Relaxed structures from a DFT study of a free-standing (010) film of 6 cation layers cut from monoclinic (P21/c) HfO2; with 2 NH3 taken up on each face per 26 Å² cell

They can include metastable forms, forms that only their symmetry keeps from distorting, and reference structures, such as a clean host or a free molecule. Many lattices were held, and may come from another functional. Learned potentials proposed many of the starting structures, and made any amorphous part.

A film (12 H, 12 Hf, 4 N and 24 O atoms), relaxed in r2SCAN+rVV10:
52
Lattice="5.0868 0 0 0.8486 5.1799 0 0 0 32.6" pbc="T T F"
H 1.518 0.841 6.984
H 5.383 1.985 7.06
H 5.095 0.379 7.411
N 0.68 1.142 7.47
H 3.046 3.02 7.621
H 3.743 1.593 8.083
N 3.281 2.425 8.406
O 3.314 5.015 8.745
O 0.908 3.522 8.935
H 1.677 4.122 8.866
Hf 1.695 1.504 9.629
Hf 4.21 3.732 10.002
O 4.936 1.663 10.475
O 2.698 2.705 11.12
O 2.292 0.14 11.178
O 5.423 4.309 11.601
Hf 3.891 1.087 12.183
Hf 2.091 4.121 12.633
O 0.54 0.873 13.214
O 3.243 2.514 13.632
O 3.676 5.108 13.777
O 0.972 3.461 14.211
Hf 1.684 1.527 14.791
Hf 4.3 3.682 15.22
O 5.003 1.738 15.801
O 2.304 0.108 16.268
O 2.728 2.698 16.332
O 5.427 4.328 16.798
Hf 3.875 1.092 17.379
Hf 2.108 4.117 17.809
O 0.547 0.871 18.388
O 3.252 2.518 18.822
O 3.667 5.104 18.967
O 0.965 3.464 19.386
Hf 1.668 1.531 19.966
Hf 4.315 3.677 20.416
O 4.999 1.72 20.998
O 2.717 2.73 21.421
O 2.274 0.115 21.479
O 5.36 4.253 22.124
Hf 3.787 1.142 22.597
Hf 2.12 4.094 22.97
O 0.485 0.932 23.664
H 1.254 1.532 23.733
O 2.89 2.425 23.854
N 3.706 5.015 24.194
H 4.168 4.183 24.515
H 2.623 0.429 24.978
N 1.106 3.733 25.13
H 5.522 2.969 25.19
H 5.808 4.576 25.539
H 1.944 3.434 25.616
